Relaxed structures from a DFT study of an N vacancy near the interface of pseudomorphic Al0.25Ga0.75N on GaN(0001)

They can include metastable forms and reference structures, such as a clean host or a free molecule. Learned potentials proposed many of the starting structures, and made any amorphous part.

A periodic cell (Al40Ga280N319, charge +3), relaxed in HSE06:
639
Lattice="12.7344 11.0283 0 -12.7344 11.0283 0 0 0 25.7721" pbc="T T T"
N -0.005 1.821 0.704
N -4.784 4.596 0.709
N -1.609 4.6 0.704
N 4.795 4.6 0.704
N -6.37 7.351 0.663
N -3.188 7.357 0.709
N -0.016 7.366 0.66
N 3.197 7.368 0.704
N 6.37 7.354 0.665
N -11.142 10.104 0.709
N -7.961 10.102 0.709
N -4.776 10.109 0.709
N -1.599 10.113 0.709
N 1.592 10.111 0.71
N 4.777 10.113 0.709
N 7.961 10.109 0.708
N 11.139 10.102 0.709
N -9.548 12.847 0.66
N -6.367 12.868 0.71
N -3.186 12.868 0.664
N -0.001 12.87 0.708
N 3.182 12.867 0.664
N 6.367 12.87 0.708
N 9.549 12.866 0.666
N -4.773 15.624 0.708
N -1.589 15.623 0.707
N 1.589 15.622 0.707
N 4.774 15.623 0.707
N -3.183 18.381 0.707
N 0 18.379 0.663
N 3.182 18.381 0.707
N 1.589 4.594 0.78
Ga -0.055 3.645 1.271
Ga 3.236 3.64 1.255
Ga -3.205 3.667 1.321
Ga -4.787 6.437 1.323
Ga -1.601 6.443 1.318
Ga 4.792 6.444 1.317
Ga 1.586 6.498 1.255
Ga -9.551 9.182 1.337
Ga -6.366 9.18 1.323
Ga -3.189 9.194 1.337
Ga -0.007 9.206 1.321
Ga 3.188 9.211 1.335
Ga 6.37 9.189 1.324
Ga 9.547 9.185 1.337
Ga -11.139 11.934 1.318
Ga -7.951 11.934 1.321
Ga -4.767 11.948 1.324
Ga 7.957 11.948 1.324
Ga 11.124 11.934 1.321
Ga -1.598 11.958 1.324
Ga 1.595 11.958 1.325
Ga 4.77 11.958 1.324
Ga -6.348 14.7 1.334
Ga -3.177 14.7 1.323
Ga 0.001 14.706 1.339
Ga 3.181 14.701 1.325
Ga 6.358 14.705 1.337
Ga -4.775 17.465 1.323
Ga -1.586 17.462 1.325
Ga 1.586 17.461 1.326
Ga 4.777 17.462 1.325
Ga -0.002 20.205 1.324
N -3.187 3.673 3.29
N -0.023 3.664 3.291
N 3.207 3.66 3.281
N -4.777 6.435 3.288
N -1.591 6.434 3.291
N 4.776 6.434 3.291
N 1.589 6.463 3.281
N -9.553 9.189 3.296
N -6.366 9.186 3.287
N -3.185 9.19 3.296
N -0.002 9.192 3.29
N 3.184 9.194 3.298
N 6.367 9.188 3.288
N 9.548 9.188 3.295
N -11.142 11.949 3.291
N -7.96 11.946 3.29
N -4.774 11.948 3.289
N 1.593 11.949 3.289
N 7.959 11.948 3.289
N 11.138 11.946 3.29
N -1.595 11.952 3.287
N 4.773 11.952 3.287
N -6.365 14.703 3.298
N -3.182 14.703 3.286
N 0 14.704 3.295
N 3.182 14.702 3.287
N 6.363 14.705 3.294
N -4.779 17.463 3.288
N -1.591 17.462 3.287
N 1.589 17.462 3.287
N 4.776 17.462 3.287
N 0 20.215 3.288
Ga 1.593 4.597 3.383
Ga -0.004 1.813 3.901
Ga -4.789 4.599 3.913
Ga -1.616 4.605 3.901
Ga 4.797 4.605 3.901
Ga -6.373 7.35 3.923
Ga -3.196 7.358 3.921
Ga -0.02 7.368 3.905
Ga 3.202 7.368 3.901
Ga 6.378 7.359 3.924
Ga -11.145 10.095 3.921
Ga -7.957 10.096 3.913
Ga -4.78 10.11 3.92
Ga -1.601 10.121 3.913
Ga 1.59 10.121 3.917
Ga 4.784 10.121 3.913
Ga 7.96 10.11 3.92
Ga 11.141 10.096 3.913
Ga -9.548 12.842 3.905
Ga -6.361 12.861 3.917
Ga -3.183 12.87 3.923
Ga -0.001 12.87 3.921
Ga 3.183 12.871 3.925
Ga 6.365 12.869 3.92
Ga 9.543 12.862 3.921
Ga -4.762 15.627 3.913
Ga -1.589 15.625 3.921
Ga 1.592 15.623 3.922
Ga 4.768 15.625 3.921
Ga -3.18 18.377 3.92
Ga 0 18.374 3.925
Ga 3.181 18.373 3.921
N 0.004 1.823 5.874
N -4.791 4.604 5.875
N -1.603 4.608 5.874
N 4.784 4.608 5.873
N -6.369 7.349 5.881
N -3.182 7.351 5.883
N -0.017 7.356 5.875
N 3.198 7.355 5.873
N 6.363 7.351 5.885
N -11.144 10.113 5.883
N -7.961 10.091 5.875
N -4.782 10.109 5.881
N -1.61 10.12 5.875
N 1.59 10.106 5.884
N 4.791 10.12 5.875
N 7.962 10.109 5.881
N 11.143 10.091 5.875
N -9.558 12.852 5.875
N -6.373 12.867 5.884
N -3.19 12.871 5.882
N -0.003 12.865 5.881
N 3.184 12.865 5.883
N 6.371 12.871 5.88
N 9.554 12.868 5.886
N -4.761 15.632 5.875
N -1.589 15.624 5.88
N 1.591 15.622 5.88
N 4.769 15.624 5.88
N -3.184 18.377 5.88
N 0.001 18.378 5.882
N 3.18 18.378 5.88
Ga -3.259 3.669 6.526
Ga -4.786 6.439 6.524
Ga -1.616 6.446 6.547
Ga 4.796 6.447 6.546
Ga -9.555 9.175 6.523
Ga -6.364 9.177 6.522
Ga -3.195 9.195 6.523
Ga 6.377 9.195 6.523
Ga 9.545 9.177 6.522
Ga -0.032 9.26 6.526
Ga 3.213 9.26 6.526
Ga -11.144 11.92 6.547
Ga -7.918 11.887 6.526
Ga -4.767 11.942 6.522
Ga 7.947 11.942 6.522
Ga 11.1 11.886 6.526
Ga -1.597 11.964 6.521
Ga 1.59 11.963 6.522
Ga 4.779 11.964 6.521
Ga -6.294 14.697 6.526
Ga -3.167 14.707 6.521
Ga 0.002 14.707 6.52
Ga 3.179 14.707 6.52
Ga 6.349 14.707 6.521
Ga -4.767 17.467 6.524
Ga -1.589 17.459 6.52
Ga 1.591 17.455 6.521
Ga 4.77 17.459 6.52
Ga 0.002 20.204 6.523
Ga -0.355 3.472 6.659
Ga 3.536 3.473 6.658
Ga 1.591 6.842 6.658
N -3.182 3.678 8.473
N -0.008 3.673 8.487
N 3.188 3.673 8.485
N -4.776 6.433 8.475
N -1.595 6.434 8.485
N 1.591 6.441 8.484
N 4.775 6.434 8.485
N -9.552 9.191 8.477
N -6.368 9.191 8.474
N -3.185 9.191 8.477
N -0.001 9.187 8.472
N 3.182 9.187 8.474
N 6.366 9.192 8.475
N 9.549 9.191 8.476
N -11.144 11.946 8.485
N -7.963 11.949 8.473
N -4.779 11.949 8.474
N -1.593 11.947 8.473
N 1.59 11.945 8.474
N 4.775 11.947 8.473
N 7.959 11.948 8.474
N 11.145 11.949 8.473
N -6.372 14.706 8.475
N -3.186 14.705 8.473
N -0.001 14.703 8.476
N 3.182 14.703 8.474
N 6.367 14.704 8.476
N -4.777 17.461 8.475
N -1.594 17.461 8.474
N 1.591 17.461 8.474
N 4.774 17.461 8.474
N -0.002 20.219 8.475
Ga -4.788 4.599 9.125
Ga 1.591 4.596 9.118
Ga -6.374 7.351 9.118
Ga -3.202 7.361 9.128
Ga 6.383 7.362 9.125
Ga -11.145 10.089 9.128
Ga -7.958 10.098 9.125
Ga -4.781 10.111 9.121
Ga -1.601 10.119 9.125
Ga 1.589 10.119 9.126
Ga 4.784 10.119 9.125
Ga 7.959 10.111 9.121
Ga 11.141 10.098 9.125
Ga -6.362 12.861 9.126
Ga -3.184 12.868 9.118
Ga -0.001 12.868 9.119
Ga 3.182 12.87 9.116
Ga 6.365 12.867 9.12
Ga 9.543 12.863 9.124
Ga -4.763 15.627 9.125
Ga -1.591 15.624 9.118
Ga 1.592 15.623 9.117
Ga 4.769 15.624 9.118
Ga -3.179 18.378 9.12
Ga -0.001 18.374 9.116
Ga 3.182 18.373 9.119
Ga 0 1.796 9.159
Ga -1.629 4.617 9.159
Ga 4.807 4.617 9.159
Ga -0.037 7.372 9.156
Ga 3.218 7.371 9.159
Ga -9.553 12.826 9.156
N 0 1.836 11.085
N -4.772 4.596 11.072
N -1.595 4.598 11.085
N 1.593 4.597 11.051
N 4.771 4.598 11.085
N -3.184 7.349 11.074
N 3.183 7.348 11.085
N -6.368 7.352 11.065
N -0.002 7.351 11.079
N 6.365 7.352 11.069
N -11.146 10.112 11.074
N -7.958 10.113 11.072
N -4.779 10.111 11.071
N -1.59 10.109 11.072
N 1.588 10.108 11.072
N 4.776 10.109 11.072
N 7.956 10.111 11.071
N 11.144 10.113 11.072
N -9.553 12.867 11.08
N -6.371 12.865 11.072
N -3.186 12.866 11.065
N -0.001 12.862 11.07
N 3.183 12.865 11.064
N 6.367 12.863 11.07
N 9.552 12.868 11.067
N -4.777 15.625 11.072
N -1.596 15.625 11.07
N 1.593 15.625 11.069
N 4.772 15.625 11.07
N -3.185 18.378 11.071
N -0.001 18.381 11.065
N 3.183 18.379 11.07
Ga -3.193 3.67 11.728
Ga -0.002 3.676 11.718
Ga 3.183 3.674 11.729
Ga -4.782 6.435 11.72
Ga -1.599 6.439 11.736
Ga 1.588 6.435 11.729
Ga 4.784 6.439 11.735
Ga -9.551 9.186 11.708
Ga -6.368 9.186 11.718
Ga -3.187 9.193 11.709
Ga -0.002 9.197 11.728
Ga 3.183 9.2 11.716
Ga 6.368 9.191 11.721
Ga 9.549 9.189 11.707
Ga -11.142 11.939 11.736
Ga -7.955 11.944 11.728
Ga -4.772 11.948 11.718
Ga 7.957 11.948 11.719
Ga 11.132 11.944 11.728
Ga -1.595 11.951 11.717
Ga 1.592 11.953 11.717
Ga 4.772 11.951 11.717
Ga -6.361 14.701 11.717
Ga -3.182 14.702 11.717
Ga -0.001 14.705 11.703
Ga 3.182 14.703 11.714
Ga 6.363 14.704 11.706
Ga -4.775 17.463 11.72
Ga -1.59 17.461 11.716
Ga 1.589 17.461 11.715
Ga 4.775 17.461 11.716
Ga -0.002 20.212 11.72
N -9.552 9.191 13.649
N -3.185 9.19 13.649
N 9.55 9.191 13.648
N -0.002 14.704 13.646
N 6.367 14.704 13.647
N -3.184 3.641 13.677
N 3.179 3.643 13.674
N 0.002 3.678 13.651
N 1.56 6.448 13.674
N -4.806 6.451 13.673
N -1.563 6.451 13.68
N 4.804 6.451 13.68
N -6.369 9.156 13.672
N -0.001 9.155 13.676
N 3.182 9.189 13.653
N 6.366 9.155 13.673
N -11.114 11.965 13.68
N -7.991 11.966 13.677
N -4.748 11.965 13.672
N -1.624 11.964 13.671
N 1.621 11.963 13.671
N 4.745 11.964 13.671
N 7.989 11.965 13.672
N 11.112 11.966 13.677
N -6.37 14.704 13.653
N -3.186 14.67 13.671
N 3.183 14.669 13.669
N -4.807 17.479 13.673
N -1.563 17.479 13.67
N 1.56 17.479 13.67
N 4.804 17.479 13.67
N -0.001 20.185 13.673
Ga -0.002 1.84 14.302
Ga -4.781 4.595 14.297
Ga -1.592 4.594 14.302
Ga 1.589 4.594 14.307
Ga 4.777 4.594 14.302
Al -6.37 7.352 14.279
Ga -3.188 7.356 14.3
Al -0.002 7.354 14.287
Ga 3.183 7.356 14.302
Al 6.369 7.354 14.285
Ga -11.142 10.105 14.299
Ga -7.962 10.107 14.297
Ga -4.776 10.109 14.295
Ga -1.596 10.11 14.297
Ga 1.592 10.111 14.299
Ga 4.774 10.11 14.297
Ga 7.96 10.109 14.295
Ga 11.14 10.106 14.297
Al -9.551 12.866 14.287
Ga -6.367 12.867 14.3
Al -3.185 12.867 14.279
Ga -0.001 12.869 14.292
Al 3.182 12.867 14.278
Ga 6.366 12.869 14.294
Al 9.548 12.866 14.285
Ga -4.776 15.623 14.297
Ga -1.59 15.622 14.292
Ga 1.589 15.622 14.291
Ga 4.775 15.622 14.292
Ga -3.183 18.382 14.294
Al -0.001 18.379 14.278
Ga 3.182 18.381 14.293
N -4.806 4.578 16.248
N -6.368 7.353 16.171
N -3.184 7.387 16.25
N 0 7.351 16.176
N 6.365 7.352 16.175
N -11.114 10.093 16.249
N -7.991 10.093 16.248
N -4.746 10.092 16.246
N -1.623 10.091 16.248
N 1.621 10.091 16.249
N 4.744 10.091 16.248
N 7.988 10.092 16.246
N 11.111 10.093 16.248
N -9.552 12.868 16.177
N -6.369 12.902 16.25
N -3.185 12.866 16.17
N -0.001 12.901 16.244
N 3.182 12.866 16.169
N 6.366 12.901 16.245
N 9.55 12.867 16.175
N -4.808 15.606 16.248
N -1.563 15.606 16.244
N 1.56 15.606 16.244
N 4.805 15.606 16.244
N -3.185 18.416 16.246
N -0.001 18.381 16.17
N 3.182 18.416 16.245
N -0.001 1.875 16.251
N -1.561 4.577 16.251
N 1.56 4.578 16.254
N 4.803 4.577 16.251
N 3.181 7.386 16.251
Al -9.552 9.189 16.848
Al -3.185 9.191 16.849
Al 9.549 9.19 16.848
Al -0.001 14.705 16.845
Ga 3.182 14.696 16.849
Al 6.365 14.704 16.847
Ga 1.583 17.465 16.85
Ga -3.186 3.668 16.855
Al -0.002 3.676 16.856
Ga 3.183 3.667 16.86
Ga -4.785 6.438 16.853
Ga -1.586 6.438 16.857
Ga 1.583 6.438 16.86
Ga 4.782 6.438 16.857
Ga -6.368 9.181 16.852
Ga -0.001 9.183 16.855
Al 3.183 9.191 16.851
Ga 6.366 9.183 16.853
Ga -11.136 11.951 16.857
Ga -7.967 11.951 16.856
Ga -4.768 11.951 16.853
Ga -1.6 11.953 16.851
Ga 1.598 11.953 16.851
Ga 4.766 11.953 16.851
Ga 7.964 11.951 16.853
Ga 11.133 11.951 16.855
Al -6.367 14.704 16.851
Ga -3.184 14.696 16.851
Ga -4.783 17.466 16.853
Ga -1.585 17.465 16.85
Ga 4.781 17.465 16.85
Ga -0.001 20.209 16.853
N 0 3.677 18.747
N -9.552 9.19 18.739
N -3.185 9.191 18.74
N 3.182 9.189 18.742
N 9.55 9.191 18.739
N -6.369 14.705 18.742
N -0.001 14.704 18.736
N 6.366 14.704 18.738
N -3.184 3.639 18.811
N 3.182 3.639 18.816
N -4.809 6.452 18.808
N -1.56 6.452 18.813
N 1.558 6.451 18.816
N 4.806 6.452 18.813
N -6.368 9.153 18.807
N -0.001 9.152 18.811
N 6.366 9.153 18.808
N -11.111 11.967 18.813
N -7.993 11.967 18.811
N -4.744 11.966 18.808
N -1.625 11.966 18.806
N 1.623 11.966 18.806
N 4.742 11.966 18.806
N 7.99 11.966 18.808
N 11.11 11.967 18.811
N -3.185 14.667 18.806
N 3.182 14.667 18.805
N -4.809 17.48 18.808
N -1.561 17.48 18.805
N 1.558 17.48 18.805
N 4.807 17.48 18.805
N -0.001 20.181 18.808
Ga -0.002 1.845 19.415
Ga -4.785 4.592 19.409
Ga -1.587 4.591 19.415
Ga 1.584 4.591 19.418
Ga 4.782 4.591 19.415
Al -6.37 7.352 19.408
Ga -3.187 7.361 19.41
Al -0.001 7.353 19.414
Ga 3.182 7.361 19.415
Al 6.368 7.353 19.409
Ga -11.137 10.103 19.41
Ga -7.967 10.104 19.41
Ga -4.77 10.106 19.41
Ga -1.6 10.107 19.41
Ga 1.597 10.108 19.41
Ga 4.768 10.107 19.41
Ga 7.965 10.106 19.41
Ga 11.135 10.104 19.41
Al -9.552 12.866 19.414
Ga -6.367 12.873 19.41
Al -3.184 12.867 19.408
Ga -0.001 12.875 19.408
Al 3.182 12.867 19.407
Ga 6.365 12.875 19.409
Al 9.549 12.866 19.409
Ga -4.781 15.62 19.409
Ga -1.585 15.62 19.408
Ga 1.584 15.619 19.407
Ga 4.78 15.62 19.408
Ga -3.184 18.388 19.409
Al -0.001 18.379 19.407
Ga 3.182 18.387 19.408
N -6.369 7.352 21.299
N 0 7.352 21.308
N 6.367 7.353 21.3
N -9.551 12.868 21.308
N -3.185 12.867 21.299
N 3.182 12.867 21.298
N 9.549 12.866 21.3
N -0.001 18.38 21.298
N -0.002 1.877 21.378
N -4.81 4.577 21.369
N -1.56 4.576 21.378
N 1.559 4.577 21.384
N 4.806 4.576 21.378
N -3.186 7.39 21.37
N 3.181 7.39 21.378
N -11.112 10.089 21.369
N -7.992 10.09 21.369
N -4.745 10.091 21.369
N -1.626 10.092 21.369
N 1.623 10.092 21.369
N 4.743 10.091 21.369
N 7.99 10.091 21.369
N 11.109 10.09 21.369
N -6.367 12.903 21.37
N -0.001 12.904 21.367
N 6.366 12.904 21.368
N -4.808 15.605 21.369
N -1.56 15.605 21.367
N 1.558 15.605 21.366
N 4.806 15.605 21.367
N -3.184 18.418 21.368
N 3.182 18.417 21.367
Ga -3.19 3.666 21.965
Al -0.002 3.676 21.977
Ga 3.183 3.667 21.973
Ga -4.786 6.438 21.966
Ga -1.589 6.44 21.965
Ga 1.583 6.439 21.973
Ga 4.785 6.44 21.964
Al -9.552 9.188 21.968
Ga -6.368 9.181 21.966
Al -3.185 9.192 21.968
Ga -0.002 9.188 21.965
Al 3.183 9.195 21.968
Ga 6.367 9.184 21.966
Al 9.549 9.189 21.968
Ga -11.137 11.947 21.965
Ga -7.963 11.948 21.965
Ga 11.13 11.948 21.965
Ga -4.767 11.951 21.966
Ga -1.6 11.954 21.966
Ga 1.598 11.955 21.966
Ga 4.766 11.954 21.966
Ga 7.963 11.951 21.966
Al -6.364 14.703 21.967
Ga -3.183 14.696 21.966
Al -0.001 14.705 21.967
Ga 3.182 14.697 21.965
Al 6.364 14.705 21.968
Ga -4.781 17.466 21.966
Ga -1.585 17.465 21.966
Ga 1.583 17.465 21.966
Ga 4.781 17.465 21.966
Ga -0.002 20.207 21.966
N -3.189 3.635 23.928
N 0 3.677 23.886
N -4.812 6.453 23.927
N -1.562 6.455 23.928
N 4.812 6.456 23.928
N -6.367 9.15 23.927
N -9.551 9.189 23.865
N -3.185 9.192 23.866
N -0.002 9.156 23.927
N 3.183 9.196 23.865
N 6.366 9.152 23.928
N 9.549 9.189 23.865
N -11.109 11.962 23.928
N -7.991 11.964 23.928
N -4.741 11.967 23.928
N -1.627 11.969 23.927
N 1.625 11.969 23.927
N 4.74 11.969 23.927
N 7.991 11.967 23.928
N 11.104 11.964 23.928
N -6.364 14.703 23.865
N -3.183 14.665 23.926
N -0.001 14.705 23.863
N 3.182 14.665 23.925
N 6.364 14.705 23.864
N -4.81 17.481 23.927
N -1.558 17.481 23.926
N 1.557 17.481 23.926
N 4.808 17.481 23.926
N -0.002 20.177 23.927
N 3.182 3.638 23.95
N 1.557 6.452 23.95
Ga -0.004 1.827 24.509
Ga -4.787 4.594 24.52
Ga -1.604 4.598 24.508
Ga 1.587 4.593 24.526
Ga 4.793 4.598 24.509
Al -6.371 7.351 24.531
Ga -3.192 7.361 24.52
Al -0.011 7.362 24.521
Ga 3.194 7.368 24.509
Al 6.373 7.356 24.53
Ga -11.139 10.098 24.52
Ga -7.963 10.101 24.52
Ga -4.774 10.107 24.521
Ga -1.6 10.113 24.52
Ga 1.594 10.114 24.52
Ga 4.774 10.113 24.52
Ga 7.963 10.108 24.521
Ga 11.136 10.101 24.52
Al -9.549 12.852 24.521
Ga -6.364 12.868 24.52
Al -3.184 12.868 24.531
Ga -0.001 12.874 24.521
Al 3.182 12.869 24.532
Ga 6.365 12.873 24.521
Al 9.546 12.864 24.53
Ga -4.774 15.622 24.52
Ga -1.586 15.621 24.521
Ga 1.587 15.621 24.521
Ga 4.776 15.621 24.521
Ga -3.182 18.384 24.521
Al 0 18.377 24.532
Ga 3.182 18.382 24.521
